Relaxed surfaces of Hf3CN2 (Immm)

Miller indices refer to the conventional cell with roughly a = 3.2 Å, b = 4.5 Å, c = 9.7 Å. A slab's termination, or an adsorbate's site, needn't be the most stable one. Unless it was free, the lattice is the bulk crystal's, which may come from another functional.

A (010) slab (4 C, 12 Hf and 8 N atoms), relaxed in r2SCAN:
24
Lattice="3.2284 0 0 0 9.7045 0 0 0 21.8365" pbc="T T F"
N 1.614 1.582 7.513
C 1.614 4.852 7.451
N 1.614 8.122 7.513
Hf 0 0 7.625
Hf 0 3.259 7.592
Hf 0 6.446 7.592
C 0 0 9.732
N 0 3.243 9.673
N 0 6.461 9.673
Hf 1.614 1.585 9.847
Hf 1.614 4.852 9.819
Hf 1.614 8.12 9.847
Hf 0 0 12.018
Hf 0 3.268 11.989
Hf 0 6.437 11.989
C 1.614 4.852 12.104
N 1.614 1.609 12.163
N 1.614 8.095 12.163
Hf 1.614 1.594 14.244
Hf 1.614 4.852 14.211
Hf 1.614 8.111 14.244
N 0 3.27 14.323
N 0 6.434 14.323
C 0 0 14.386

A (010) slab with H added as an adsorbate (8 C, 1 H, 24 Hf and 16 N atoms), relaxed in r2SCAN with the first 24 atoms held:
49
Lattice="6.4569 0 0 0 9.7045 0 0 0 21.8365" pbc="T T F"
C 1.614 4.852 6.201
C 4.843 4.852 6.201
N 1.614 1.582 6.263
N 4.843 1.582 6.263
Hf 0 3.259 6.342
Hf 3.228 3.259 6.342
Hf 0 6.446 6.342
Hf 3.228 6.446 6.342
N 1.614 8.122 6.263
N 4.843 8.122 6.263
Hf 0 0 6.375
Hf 3.228 0 6.375
N 0 3.243 8.423
N 3.228 3.243 8.423
N 0 6.461 8.423
N 3.228 6.461 8.423
C 0 0 8.482
C 3.228 0 8.482
Hf 1.614 1.585 8.597
Hf 4.843 1.585 8.597
Hf 1.614 4.852 8.569
Hf 4.843 4.852 8.569
Hf 1.614 8.12 8.597
Hf 4.843 8.12 8.597
Hf 0.002 0 10.771
Hf 3.226 0 10.771
Hf 0.017 3.283 10.757
Hf 3.212 3.283 10.757
Hf 0.018 6.422 10.757
Hf 3.212 6.422 10.757
N 1.614 1.613 10.921
N 4.843 1.607 10.91
C 1.615 4.852 10.866
C 4.843 4.852 10.865
N 1.614 8.092 10.921
N 4.843 8.098 10.91
Hf 1.614 1.6 13.012
Hf 4.842 1.602 12.994
N 6.441 3.25 13.045
N 3.245 3.25 13.044
Hf 4.844 4.853 12.979
N 3.245 6.455 13.044
N 6.44 6.456 13.045
Hf 1.614 8.104 13.012
Hf 4.842 8.103 12.994
C 0.001 0 13.125
C 3.226 0 13.125
Hf 1.615 4.853 13.155
H 1.621 4.853 15.076

A (010) slab with H added as an adsorbate (8 C, 1 H, 24 Hf and 16 N atoms), relaxed in r2SCAN with the first 24 atoms held:
49
Lattice="6.4569 0 0 0 9.7045 0 0 0 21.8365" pbc="T T F"
C 1.614 4.852 6.201
C 4.843 4.852 6.201
N 1.614 1.582 6.263
N 4.843 1.582 6.263
Hf 0 3.259 6.342
Hf 3.228 3.259 6.342
Hf 0 6.446 6.342
Hf 3.228 6.446 6.342
N 1.614 8.122 6.263
N 4.843 8.122 6.263
Hf 0 0 6.375
Hf 3.228 0 6.375
N 0 3.243 8.423
N 3.228 3.243 8.423
N 0 6.461 8.423
N 3.228 6.461 8.423
C 0 0 8.482
C 3.228 0 8.482
Hf 1.614 1.585 8.597
Hf 4.843 1.585 8.597
Hf 1.614 4.852 8.569
Hf 4.843 4.852 8.569
Hf 1.614 8.12 8.597
Hf 4.843 8.12 8.597
Hf 0.016 3.274 10.748
Hf 3.212 3.274 10.748
Hf 0.006 6.44 10.749
Hf 3.223 6.44 10.749
C 4.843 4.845 10.839
Hf 0.018 9.692 10.782
Hf 3.211 9.692 10.782
N 1.614 1.61 10.933
N 4.843 1.607 10.921
C 1.614 4.855 10.896
N 4.843 8.104 10.894
N 1.614 8.096 10.953
Hf 4.843 4.859 12.94
N 3.315 6.454 12.937
N 6.37 6.454 12.937
Hf 1.614 1.606 13.021
Hf 4.843 1.597 13.001
Hf 4.843 8.1 12.98
N 0.006 3.281 13.084
N 3.222 3.281 13.084
Hf 1.614 4.936 13.085
Hf 1.614 8.052 13.134
C 0.004 9.703 13.145
C 3.224 9.703 13.145
H 1.614 6.44 14.659

A (010) slab with N added as an adsorbate (8 C, 24 Hf and 17 N atoms), relaxed in r2SCAN with the first 24 atoms held:
49
Lattice="6.4569 0 0 0 9.7045 0 0 0 21.8365" pbc="T T F"
C 1.614 4.852 6.201
C 4.843 4.852 6.201
N 1.614 1.582 6.263
N 4.843 1.582 6.263
Hf 0 3.259 6.342
Hf 3.228 3.259 6.342
Hf 0 6.446 6.342
Hf 3.228 6.446 6.342
N 1.614 8.122 6.263
N 4.843 8.122 6.263
Hf 0 0 6.375
Hf 3.228 0 6.375
N 0 3.243 8.423
N 3.228 3.243 8.423
N 0 6.461 8.423
N 3.228 6.461 8.423
C 0 0 8.482
C 3.228 0 8.482
Hf 1.614 1.585 8.597
Hf 4.843 1.585 8.597
Hf 1.614 4.852 8.569
Hf 4.843 4.852 8.569
Hf 1.614 8.12 8.597
Hf 4.843 8.12 8.597
Hf 0 3.267 10.726
Hf 3.228 3.268 10.724
C 1.614 4.852 10.845
C 4.843 4.852 10.845
Hf 0 6.447 10.755
Hf 3.228 6.463 10.754
Hf 0 9.655 10.801
Hf 3.228 9.68 10.775
N 1.603 1.606 10.902
N 4.854 1.606 10.902
N 1.623 8.089 10.913
N 4.834 8.088 10.913
Hf 1.637 1.649 12.972
Hf 4.819 1.649 12.972
Hf 1.605 4.856 12.95
Hf 4.852 4.856 12.95
N 0 6.34 12.993
C 3.228 0.025 13.137
N 0 3.285 13.052
N 3.229 3.268 13.082
N 3.228 6.455 13.085
Hf 1.607 8.115 13.11
Hf 4.85 8.115 13.11
C 0 0.098 13.218
N 0 8.798 14.259

A (010) slab with N added as an adsorbate (8 C, 24 Hf and 17 N atoms), relaxed in r2SCAN with the first 24 atoms held:
49
Lattice="6.4569 0 0 0 9.7045 0 0 0 21.8365" pbc="T T F"
C 1.614 4.852 6.201
C 4.843 4.852 6.201
N 1.614 1.582 6.263
N 4.843 1.582 6.263
Hf 0 3.259 6.342
Hf 3.228 3.259 6.342
Hf 0 6.446 6.342
Hf 3.228 6.446 6.342
N 1.614 8.122 6.263
N 4.843 8.122 6.263
Hf 0 0 6.375
Hf 3.228 0 6.375
N 0 3.243 8.423
N 3.228 3.243 8.423
N 0 6.461 8.423
N 3.228 6.461 8.423
C 0 0 8.482
C 3.228 0 8.482
Hf 1.614 1.585 8.597
Hf 4.843 1.585 8.597
Hf 1.614 4.852 8.569
Hf 4.843 4.852 8.569
Hf 1.614 8.12 8.597
Hf 4.843 8.12 8.597
Hf 0 3.257 10.741
Hf 3.228 3.256 10.74
Hf 0 6.448 10.741
Hf 3.228 6.448 10.74
Hf 0 0 10.836
Hf 3.228 0 10.754
N 1.625 1.626 10.917
N 4.831 1.626 10.917
C 1.61 4.852 10.86
C 4.847 4.852 10.86
N 1.625 8.078 10.917
N 4.831 8.078 10.917
C 0 0 12.881
Hf 1.608 4.852 12.964
Hf 4.849 4.852 12.964
C 3.228 0 13.147
Hf 1.622 1.592 13.058
Hf 4.835 1.592 13.058
N 3.228 3.24 13.076
N 0 3.268 13.084
N 0 6.436 13.084
N 3.228 6.464 13.076
Hf 1.622 8.112 13.058
Hf 4.835 8.112 13.058
N 0 0 14.248
